Relaxed structures: amorphous Sn66Ga21Zn13 oxide

A learned potential made each cell by melting and quenching, and DFT then relaxed it at 0 K.

A cell of the glass, with its volume free (Ga8O65Sn24Zn5), relaxed in r2SCAN+rVV10:
102
Lattice="10.9251 0 0 0 10.9251 0 0 0 10.9251" pbc="T T T"
Zn 6.02 3.967 0.017
O 10.755 7.659 0.051
O 2.631 9.114 0.298
O 4.759 2.562 0.43
O 8.238 9.287 0.478
O 7.208 5.912 0.68
Sn 4.681 9.716 0.81
O 10.874 10.616 0.838
O 9.407 3.91 0.995
Sn 1.693 7.272 1.049
O 6.195 0.224 1.139
Sn 9.351 5.974 1.053
O 1.79 1.722 1.184
Sn 0.811 3.604 1.233
Zn 10.009 8.965 1.287
O 0.422 5.63 1.444
Ga 8.006 10.907 1.468
Sn 1.653 10.72 1.919
O 3.328 6.768 1.957
O 3.644 0.029 2.086
O 6.854 3.167 2.098
Sn 5.335 1.72 2.159
O 5.41 8.653 2.349
Zn 6.536 5.187 2.39
O 9.415 7.516 2.398
O 1.102 8.718 2.457
O 2.225 4.147 2.614
O 8.773 1.236 2.781
Sn 8.81 3.232 2.861
O 8.424 5.291 3.033
O 10.866 3.15 3.091
Ga 3.49 5.399 3.105
O 8.076 9.847 3.164
O 4.191 2.779 3.318
O 0.475 0.183 3.578
O 5.249 5.346 3.671
O 5.697 0.635 3.928
Ga 8.529 6.988 3.889
Sn 6.176 9.438 3.933
Ga 1.471 3.664 4.224
Sn 9.347 0.024 4.314
Zn 1.01 8.551 4.358
O 7.254 7.914 4.816
O 2.921 5.039 4.921
O 2.551 9.973 4.866
Sn 4.403 1.914 5.034
O 8.616 3.393 4.964
O 4.369 7.336 5.105
O 2.302 2.188 5.174
O 10.268 9.388 5.342
Sn 1.274 0.531 5.424
O 0.52 4.689 5.457
O 9.182 6.453 5.547
O 10.31 1.329 5.649
O 7.88 0.455 5.747
Sn 4.898 5.505 5.718
O 5.356 9.62 5.745
Ga 9.672 4.73 5.798
O 5.158 3.515 5.974
O 1.604 7.634 5.983
Sn 3.468 8.698 6.129
Ga 1.858 5.78 6.362
Sn 8.68 2.155 6.613
O 4.543 0.979 6.794
O 6.569 5.769 6.762
Sn 7.8 7.261 6.9
Sn 6.286 10.832 7.028
O 1.167 10.66 7.204
O 3.573 5.741 7.361
O 7.568 9.202 7.397
Sn 10.635 9.291 7.36
O 9.25 3.985 7.452
O 6.884 1.929 7.598
Zn 5.124 2.768 7.741
O 9.791 7.517 7.785
O 3.877 9.182 7.978
O 1.127 5.323 8.086
O 9.284 1.696 8.556
O 1.108 8.584 8.657
O 3.629 3.07 8.789
O 9.632 10.045 8.979
O 7.464 7.211 9.051
O 6.596 10.846 9.088
Sn 3.076 5.033 9.217
Sn 0.268 6.794 9.17
Sn 2.558 9.87 9.261
Ga 7.497 1.495 9.469
Sn 9.375 3.692 9.509
Sn 7.69 9.181 9.513
O 1.52 0.653 9.583
O 7.421 3.33 9.803
O 9.706 5.588 9.922
Sn 10.462 0.706 10.062
O 4.941 5.388 10.065
O 2.138 6.594 10.108
O 3.982 0.146 10.166
O 10.913 2.707 10.316
Ga 6.123 6.767 10.293
O 5.684 8.564 10.401
Sn 3.03 1.987 10.451
O 2.271 3.901 10.728
O 8.605 1.019 10.921

A cell of the glass, with its volume free (Ga8O64Sn24Zn4), relaxed in r2SCAN+rVV10:
100
Lattice="10.7846 0 0 0 10.7846 0 0 0 10.7846" pbc="T T T"
O 4.753 0.505 0.093
O 3.254 5.647 0.079
Sn 0.092 10.526 0.12
O 8.912 10.696 0.194
Sn 2.902 1.009 0.723
Zn 5.299 3.039 1.021
O 0.404 5.634 1.048
O 5.84 6.839 1.002
Zn 6.875 5.27 1.059
O 9.218 7.666 1.148
O 6.614 9.402 1.07
O 6.687 1.673 1.205
Sn 2.101 4.449 1.196
O 0.928 1.264 1.271
O 3.43 2.869 1.257
Sn 3.913 7.08 1.532
Ga 5.724 0.118 1.732
O 9.409 3.219 1.724
Sn 8.502 9.397 1.766
Zn 0.323 7.393 2.01
O 10.614 9.63 2.11
O 2.269 8.081 2.247
O 3.869 0.011 2.335
O 6.411 4.001 2.506
O 3.284 5.481 2.622
Sn 7.751 2.33 2.74
Sn 0.077 2.34 2.839
O 1.463 3.775 2.971
O 4.916 8.158 3.117
O 9.234 0.917 3.176
O 6.693 0.546 3.509
Sn 3.26 9.312 3.608
O 8.223 8.854 3.686
Ga 0.191 10.325 3.817
O 1.288 1.054 3.91
O 10.654 7.269 3.916
Ga 2.858 4.737 4.285
O 8.05 3.451 4.411
Ga 6.354 4.325 4.423
O 7.091 6.198 4.425
Ga 8.123 10.503 4.63
O 1.507 9.369 4.73
O 10.537 2.945 4.794
O 4.707 5.216 4.916
Sn 8.927 6.9 4.856
Sn 5.234 7.152 4.882
Ga 1.42 7.406 5.069
O 3.288 7.754 5.05
O 3.955 10.518 5.069
Zn 5.601 0.818 5.241
O 5.647 2.753 5.202
O 2.928 3.174 5.306
O 9.901 10.331 5.333
Ga 1.325 2.285 5.381
O 1.747 5.603 5.502
O 9.755 5.435 5.948
O 6.992 10.493 6.079
Sn 9.129 3.507 6.191
O 8.691 8.104 6.435
Ga 4.381 3.098 6.467
O 5.74 7.995 6.519
O 0.44 7.513 6.679
Sn 2.838 10.586 6.683
O 1.601 1.374 6.923
O 8.881 1.703 6.937
Sn 10.318 9.285 6.99
O 4.369 1.277 7.097
O 7.569 4.389 7.133
O 0.094 3.586 7.428
Sn 0.761 5.559 7.354
Sn 7.162 8.984 7.429
O 1.323 9.717 7.723
O 4.917 4.029 7.946
O 2.333 4.339 8.176
O 8.894 10.018 8.185
O 3.716 9.808 8.299
O 2.394 6.891 8.409
Sn 1.351 2.524 8.669
Sn 8.719 1.172 8.826
O 6.661 1.695 8.82
Sn 6.836 3.773 8.808
Sn 4.913 0.631 8.929
Sn 3.847 5.502 8.933
O 5.409 6.66 8.899
O 6.165 9.784 8.988
O 10.409 5.735 9.064
O 7.749 7.838 9.198
O 10.738 1.081 9.309
Sn 2.321 8.667 9.312
O 2.972 1.653 9.486
O 8.701 3.068 9.627
O 0.167 8.585 9.869
Sn 9.425 7.189 10.01
Sn 5.931 8.107 10.195
O 5.841 4.242 10.423
O 0.963 3.46 10.484
O 8.391 5.507 10.705
O 3.92 8.331 10.666
O 2.021 10.124 10.708
Sn 9.932 4.269 10.751

A cell of the glass, with its volume free (Ga8O65Sn24Zn5), relaxed in r2SCAN+rVV10:
102
Lattice="10.713 0 0 0 10.713 0 0 0 10.713" pbc="T T T"
O 5.364 6.677 0.282
O 1.107 1.273 0.533
Ga 6.321 1.958 0.607
O 9.328 2.121 0.624
Sn 3.174 0.812 0.814
O 9.434 9.547 0.849
O 1.18 4.05 1.234
Sn 5.772 4.921 1.244
O 7.828 5.197 1.226
Zn 8.459 7.032 1.174
Sn 3.439 7.207 1.163
O 10.327 6.393 1.372
Ga 8.888 0.509 1.461
Sn 6.018 9.479 1.57
O 7.125 0.476 1.716
Ga 0.222 2.476 1.666
O 3.772 2.473 1.813
O 3.867 5.303 1.92
Sn 0.512 9.478 1.907
O 6.442 3.055 2.238
O 1.77 7.762 2.288
O 2.286 10.324 2.283
O 4.754 0.151 2.381
O 7.418 8.23 2.389
O 4.556 8.281 2.477
O 10.243 0.533 2.746
Sn 2.7 3.846 2.784
Sn 8.026 4.231 2.978
O 9.661 3.135 3.071
O 6.33 5.535 3.163
O 1.396 2.366 3.272
Sn 0.32 6.639 3.274
O 10.107 8.412 3.32
Zn 5.015 1.994 3.469
O 1.781 5.339 3.745
Sn 3.7 9.741 3.734
O 9.152 5.978 3.923
Sn 8.164 7.838 4.228
Sn 10.565 1.914 4.501
O 4.111 3.703 4.479
O 6.346 1.522 4.747
O 3.462 0.761 4.803
O 5.413 9.261 4.859
O 7.676 4.02 4.982
Sn 5.759 5.36 5.01
O 8.44 9.527 5.205
Ga 2.385 6.089 5.346
Zn 6.766 10.484 5.313
O 4.172 6.596 5.405
O 0.756 6.952 5.398
O 2.819 8.912 5.378
O 6.873 6.973 5.515
O 0.453 0.262 5.557
O 8.992 1.535 5.708
O 0.105 3.545 5.745
Zn 9.325 4.804 5.683
Sn 2.363 0.063 6.32
Sn 7.17 2.384 6.312
O 5.728 4.103 6.537
Sn 4.722 8.305 6.484
O 2.515 4.764 6.624
Sn 3.96 3.131 6.682
Sn 9.452 10.496 6.764
O 2.308 2.074 6.977
O 7.463 0.397 7.232
O 9.617 5.868 7.168
Ga 0.19 7.204 7.209
Ga 0.981 3.441 7.367
O 5.34 1.759 7.452
O 9.714 8.632 7.54
O 3.884 9.876 7.618
O 6.251 8.928 7.794
O 7.929 3.361 7.88
O 1.97 7.435 7.859
O 1.208 10.153 7.86
O 4.467 7.088 8.205
O 0.04 2.242 8.5
Sn 2.965 5.7 8.531
O 4.079 4.061 8.556
O 6.956 5.883 8.565
Sn 5.949 0.198 8.725
Zn 6.067 4.171 8.651
O 1.265 4.608 8.808
Ga 8.784 5.889 8.826
O 9.678 0.091 8.985
Sn 2.531 9.11 9.069
O 10.484 6.89 9.327
Sn 6.178 7.563 9.328
Ga 0.837 0.765 9.38
Sn 8.951 2.515 9.383
O 2.682 0.419 9.601
Sn 9.773 8.84 9.636
O 7.338 1.366 9.795
O 9.445 4.462 9.868
O 8.193 7.57 9.986
O 6.311 9.367 10.31
O 2.386 6.253 10.434
O 0.92 9.187 10.432
O 4.979 0.899 10.527
O 5.969 3.623 10.489
Sn 0.49 5.361 10.561
O 3.669 8.788 10.647

A cell of the glass, with its volume free (Ga6O62Sn24Zn5), relaxed in r2SCAN+rVV10:
97
Lattice="10.5944 0 0 0 10.5944 0 0 0 10.5944" pbc="T T T"
O 9.412 7.984 0.002
Sn 1.367 1.077 0.223
Sn 9.419 5.99 0.232
O 5.202 0.206 0.298
O 9.761 4.056 0.37
O 5.75 6.811 0.44
O 3.069 5.978 0.556
Sn 3.322 3.936 0.699
O 3.141 1.909 0.804
Sn 0.607 8.694 0.894
O 8.597 1.237 1.045
O 7.273 9.388 1.127
O 2.071 10.123 1.47
O 0.415 6.676 1.554
O 4.403 8.688 1.552
O 8.199 6.395 1.848
O 0.397 1.823 1.938
Sn 3.958 0.184 1.96
Sn 9.243 2.925 1.974
Sn 4.433 6.636 1.989
O 1.837 3.916 2.07
O 4.505 4.617 2.245
Sn 7.337 0.513 2.344
O 7.477 3.956 2.342
Sn 8.404 8.286 2.4
O 5.589 1.428 2.528
O 10.136 9.159 2.543
Zn 5.685 3.321 2.932
Sn 1.122 5.506 2.996
Ga 1.526 2.289 3.323
O 9.904 4.465 3.329
O 2.828 6.637 3.388
O 5.983 6.891 3.44
O 3.089 1.309 3.489
O 8.441 1.726 3.499
Sn 7.762 5.477 3.68
O 7.218 9.58 3.676
O 4.21 9.713 3.842
O 8.629 7.339 4.246
Sn 5.69 8.553 4.524
O 1.454 3.702 4.575
O 0.911 0.858 4.688
O 6.287 4.149 4.673
Sn 2.55 10.359 4.786
Zn 7.773 2.728 4.945
O 0.601 6.258 4.944
O 1.482 8.632 4.966
Ga 10.359 4.181 5.438
O 8.626 4.931 5.519
Sn 2.549 6.924 5.463
Sn 10.103 8.07 5.512
O 9.312 9.929 5.519
O 9.61 2.495 5.844
O 4.278 7.873 5.809
O 3.484 5.223 5.881
O 6.895 1.433 6.079
Ga 2.374 3.686 6.229
Ga 5.238 4.583 6.223
O 6.425 9.112 6.297
Ga 7.723 10.384 6.329
Sn 10.564 0.868 6.503
O 4.081 2.939 6.455
O 6.366 6.343 6.529
O 3.296 10.313 6.646
O 0.85 4.522 7.009
O 1.689 2.022 7.057
O 9.187 7.3 7.165
O 0.554 9.718 7.339
Sn 8.054 5.52 7.387
O 2.133 7.338 7.457
O 6.457 4.094 7.592
Sn 5.344 7.749 7.591
Sn 3.559 1.431 7.678
O 8.739 0.627 7.799
Sn 7.403 2.337 7.828
O 8.98 3.802 8.057
Sn 2.236 9.261 8.315
O 5.39 1.386 8.36
O 4.438 6.114 8.544
Sn 0.26 3.886 8.885
Zn 8.652 8.12 8.862
O 6.784 8.571 8.87
O 4.228 8.851 8.859
O 2.599 0.468 9.203
Sn 2.432 6.245 9.226
O 2.32 4.113 9.409
O 0.308 5.85 9.355
O 7.863 5.981 9.361
O 0.176 2.025 9.477
Zn 9.113 0.823 9.823
O 7.435 2.094 9.755
Zn 5.905 5.31 9.762
O 1.821 8.111 9.943
Ga 5.644 1.845 10.141
O 0.06 10.239 10.31
O 5.095 3.599 10.355
Sn 5.636 8.803 10.523

A cell of the glass, with its volume free (Ga8O65Sn24Zn5), relaxed in r2SCAN+rVV10:
102
Lattice="10.8917 0 0 0 10.8917 0 0 0 10.8917" pbc="T T T"
Sn 4.204 0.674 0.029
O 2.25 8.305 0.121
O 8.398 2.633 0.588
O 10.343 7.92 0.566
O 2.441 10.876 0.675
O 6.221 4.506 0.829
Sn 8.448 8.497 0.786
O 1.446 5.876 1.057
Sn 10.359 5.923 1.089
Sn 6.457 2.595 1.316
O 0.402 1.497 1.447
Ga 4.919 5.695 1.544
O 4.704 10.074 1.482
O 4.431 1.902 1.718
Ga 9.779 2.491 1.73
Sn 2.808 9.18 1.82
O 8.763 6.688 2.142
O 6.9 0.816 2.224
O 10.207 4.206 2.212
O 4.006 7.366 2.273
O 3.482 4.743 2.373
O 8.001 9.136 2.624
Sn 2.235 6.344 2.861
O 1.559 8.196 3.021
Sn 5.098 0.157 3.201
O 5.933 6.015 3.221
O 2.404 10.701 3.199
Sn 0.732 0.877 3.347
Sn 3.678 3.021 3.32
O 5.933 3.218 3.295
O 9.436 1.755 3.374
Sn 8.345 0.066 3.597
O 1.611 2.832 3.585
O 10.318 10.209 3.621
Ga 0.171 4.031 3.887
O 0.622 5.785 3.914
Sn 8.458 7.37 3.996
O 4.364 9.344 4.164
Sn 4.914 7.441 4.265
O 4.055 1.388 4.392
O 6.495 0.164 4.625
Sn 6.163 4.555 4.763
O 8.102 5.476 4.813
O 3.071 6.532 4.822
O 6.823 8.2 4.818
Zn 2.659 10.009 5.038
O 4.093 3.938 5.1
O 9.903 7.926 5.229
O 0.82 0.75 5.339
O 10.202 3.461 5.37
Zn 0.839 7.136 5.446
O 8.574 10.322 5.575
O 5.489 6.175 5.793
Sn 10.568 9.923 5.759
Ga 2.845 4.984 6.076
O 1.409 8.899 6.139
Sn 6.654 9.763 6.166
Zn 3.656 1.797 6.262
O 7.11 3.478 6.352
Sn 8.866 4.516 6.43
O 1.166 5.605 6.641
Zn 0.292 2.126 6.697
O 3.311 10.863 6.678
O 2.138 3.003 6.93
O 4.97 8.717 6.852
O 10.38 0.258 7.419
O 6.3 0.338 7.62
O 9.344 6.135 7.588
Sn 4.94 6.801 7.622
O 3.869 5.091 7.651
O 4.659 2.533 7.835
O 10.089 3.67 7.855
O 7.443 9.025 7.937
Sn 3.139 9.503 8.044
Sn 6.55 2.266 8.236
O 6.677 6.349 8.326
Sn 0.26 5.427 8.456
Ga 8.298 7.397 8.583
O 3.393 7.6 8.587
Sn 3.08 3.445 8.667
O 8.358 1.461 8.82
O 9.8 8.591 8.782
Sn 9.247 10.518 8.922
O 7.395 3.875 9.09
Ga 6.338 10.037 9.132
O 1.537 10.1 9.073
O 0.97 7.037 9.293
O 1.889 4.726 9.53
O 4.556 10.094 9.519
O 0.084 2.316 9.749
Sn 9.199 3.152 9.657
O 2.856 1.861 9.899
Ga 0.525 8.686 10.027
Zn 6.541 5.477 10.078
O 9.926 5.017 10.225
Ga 2.593 6.565 10.271
Sn 1.07 0.82 10.445
O 5.874 1.691 10.358
O 7.741 7.146 10.425
O 7.717 10.016 10.401
O 10.405 10.418 10.588
O 4.36 5.996 10.655
